Relaxed surfaces of B2Ru3 (P-62m)

Miller indices refer to the conventional cell with roughly a = 4.9 Å, c = 18.4 Å. A slab's termination, or an adsorbate's site, needn't be the most stable one. Unless it was free, the lattice is the bulk crystal's, which may come from another functional.

A (0001) slab with N added as an adsorbate (B42NRu63), relaxed in r2SCAN with the first 54 atoms held:
106
Lattice="0 8.4714 0 -7.3364 4.2357 0 0 0 30.6611" pbc="T T F"
Ru 0 0 6.004
Ru -2.445 1.412 6.005
Ru -4.891 2.824 6.005
Ru 0 2.824 6.005
Ru -2.445 4.236 6.004
Ru -4.891 5.648 6.005
Ru 0 5.648 6.005
Ru -2.445 7.059 6.005
Ru -4.891 8.471 6.004
B -0.815 1.412 7.29
B -3.261 2.824 7.29
B -5.706 4.236 7.29
B -0.815 4.236 7.29
B -3.261 5.648 7.29
B -5.706 7.059 7.29
B -0.815 7.059 7.29
B -3.26 8.471 7.29
B -5.706 9.883 7.29
Ru 0 0 8.806
Ru -2.445 1.412 8.807
Ru -4.891 2.824 8.807
Ru 0 2.824 8.807
Ru -2.445 4.236 8.806
Ru -4.891 5.648 8.807
Ru 0 5.648 8.807
Ru -2.445 7.059 8.807
Ru -4.891 8.471 8.806
B -0.815 1.412 10.216
B -3.261 2.823 10.216
B -5.706 4.236 10.216
B -0.815 4.236 10.216
B -3.261 5.648 10.216
B -5.706 7.059 10.216
B -0.815 7.059 10.216
B -3.26 8.471 10.216
B -5.706 9.884 10.216
Ru 0 0 11.655
Ru -2.445 1.412 11.655
Ru -4.891 2.824 11.655
Ru 0 2.824 11.655
Ru -2.445 4.236 11.655
Ru -4.891 5.648 11.655
Ru 0 5.648 11.655
Ru -2.445 7.059 11.655
Ru -4.891 8.471 11.655
B -0.815 1.412 13.093
B -3.261 2.823 13.093
B -5.706 4.236 13.093
B -0.815 4.236 13.093
B -3.261 5.648 13.093
B -5.706 7.059 13.093
B -0.815 7.059 13.093
B -3.26 8.471 13.093
B -5.706 9.884 13.093
Ru 0 0 14.511
Ru -2.445 1.411 14.509
Ru -4.892 2.824 14.509
Ru 0.001 2.823 14.509
Ru -2.445 4.236 14.509
Ru -4.892 5.648 14.509
Ru 0.001 5.648 14.509
Ru -2.445 7.06 14.509
Ru -4.891 8.471 14.513
B -0.815 1.412 15.975
B -3.263 2.82 15.974
B -5.706 4.236 15.975
B -0.81 4.236 15.974
B -3.263 5.652 15.974
B -5.709 7.055 15.972
B -0.815 7.06 15.975
B -3.255 8.471 15.972
B -5.709 9.888 15.972
Ru -2.443 1.411 17.337
Ru -4.892 2.825 17.337
Ru -0.001 2.822 17.337
Ru -2.445 4.236 17.337
Ru -4.892 5.646 17.337
Ru -0.001 5.65 17.337
Ru -2.443 7.06 17.337
Ru -4.891 8.471 17.343
Ru 0 0 17.352
Ru -0.801 1.387 19.44
Ru -3.239 2.862 19.419
Ru -5.735 4.236 19.44
Ru -0.859 4.236 19.419
Ru -3.239 5.61 19.419
Ru -5.685 7.096 19.425
Ru -0.801 7.085 19.44
Ru -3.303 8.471 19.425
Ru -5.685 9.847 19.425
B -4.894 5.675 20.824
B -7.311 7.07 20.824
B -2.467 7.076 20.824
B -7.311 9.873 20.824
B -2.467 9.867 20.824
B -4.894 11.268 20.824
Ru -0.838 1.451 22.134
Ru -3.244 2.852 22.083
Ru -5.661 4.236 22.134
Ru -0.848 4.236 22.083
Ru -3.244 5.619 22.083
Ru -0.838 7.021 22.134
Ru -5.641 7.173 22.07
Ru -3.392 8.471 22.07
Ru -5.641 9.77 22.07
N 0 0 23.065

A (0001) slab with O added as an adsorbate (B42ORu63), relaxed in r2SCAN with the first 54 atoms held:
106
Lattice="0 8.4714 0 -7.3364 4.2357 0 0 0 30.6611" pbc="T T F"
Ru 0 0 6.004
Ru -2.445 1.412 6.005
Ru -4.891 2.824 6.005
Ru 0 2.824 6.005
Ru -2.445 4.236 6.004
Ru -4.891 5.648 6.005
Ru 0 5.648 6.005
Ru -2.445 7.059 6.005
Ru -4.891 8.471 6.004
B -0.815 1.412 7.29
B -3.261 2.824 7.29
B -5.706 4.236 7.29
B -0.815 4.236 7.29
B -3.261 5.648 7.29
B -5.706 7.059 7.29
B -0.815 7.059 7.29
B -3.26 8.471 7.29
B -5.706 9.883 7.29
Ru 0 0 8.806
Ru -2.445 1.412 8.807
Ru -4.891 2.824 8.807
Ru 0 2.824 8.807
Ru -2.445 4.236 8.806
Ru -4.891 5.648 8.807
Ru 0 5.648 8.807
Ru -2.445 7.059 8.807
Ru -4.891 8.471 8.806
B -0.815 1.412 10.216
B -3.261 2.823 10.216
B -5.706 4.236 10.216
B -0.815 4.236 10.216
B -3.261 5.648 10.216
B -5.706 7.059 10.216
B -0.815 7.059 10.216
B -3.26 8.471 10.216
B -5.706 9.884 10.216
Ru 0 0 11.655
Ru -2.445 1.412 11.655
Ru -4.891 2.824 11.655
Ru 0 2.824 11.655
Ru -2.445 4.236 11.655
Ru -4.891 5.648 11.655
Ru 0 5.648 11.655
Ru -2.445 7.059 11.655
Ru -4.891 8.471 11.655
B -0.815 1.412 13.093
B -3.261 2.823 13.093
B -5.706 4.236 13.093
B -0.815 4.236 13.093
B -3.261 5.648 13.093
B -5.706 7.059 13.093
B -0.815 7.059 13.093
B -3.26 8.471 13.093
B -5.706 9.884 13.093
Ru 0 0 14.511
Ru -2.445 1.411 14.507
Ru -4.892 2.824 14.507
Ru 0 2.823 14.507
Ru -2.445 4.236 14.508
Ru -4.892 5.647 14.507
Ru 0 5.648 14.507
Ru -2.445 7.06 14.507
Ru -4.891 8.471 14.512
B -0.815 1.412 15.972
B -3.263 2.819 15.97
B -5.706 4.236 15.972
B -0.81 4.236 15.97
B -3.263 5.652 15.97
B -5.708 7.055 15.969
B -0.815 7.06 15.972
B -3.256 8.471 15.969
B -5.708 9.887 15.969
Ru 0 0 17.35
Ru -2.443 1.412 17.332
Ru -4.892 2.826 17.332
Ru -0.001 2.822 17.332
Ru -2.445 4.236 17.333
Ru -4.892 5.645 17.332
Ru -0.001 5.65 17.332
Ru -2.443 7.06 17.332
Ru -4.891 8.471 17.338
Ru -0.801 1.387 19.434
Ru -3.239 2.861 19.41
Ru -5.735 4.236 19.434
Ru -0.858 4.236 19.41
Ru -3.239 5.61 19.41
Ru -5.685 7.095 19.415
Ru -0.801 7.085 19.434
Ru -3.302 8.471 19.415
Ru -5.685 9.847 19.415
B -4.897 5.669 20.815
B -7.315 7.065 20.815
B -2.461 7.076 20.815
B -7.315 9.878 20.815
B -2.461 9.867 20.815
B -4.897 11.274 20.815
Ru -0.851 1.474 22.132
Ru -3.253 2.836 22.074
Ru -5.634 4.236 22.132
Ru -0.83 4.236 22.074
Ru -3.253 5.635 22.074
Ru -0.851 6.997 22.132
Ru -5.644 7.168 22.06
Ru -3.386 8.471 22.06
Ru -5.644 9.775 22.06
O 0 0 23.139
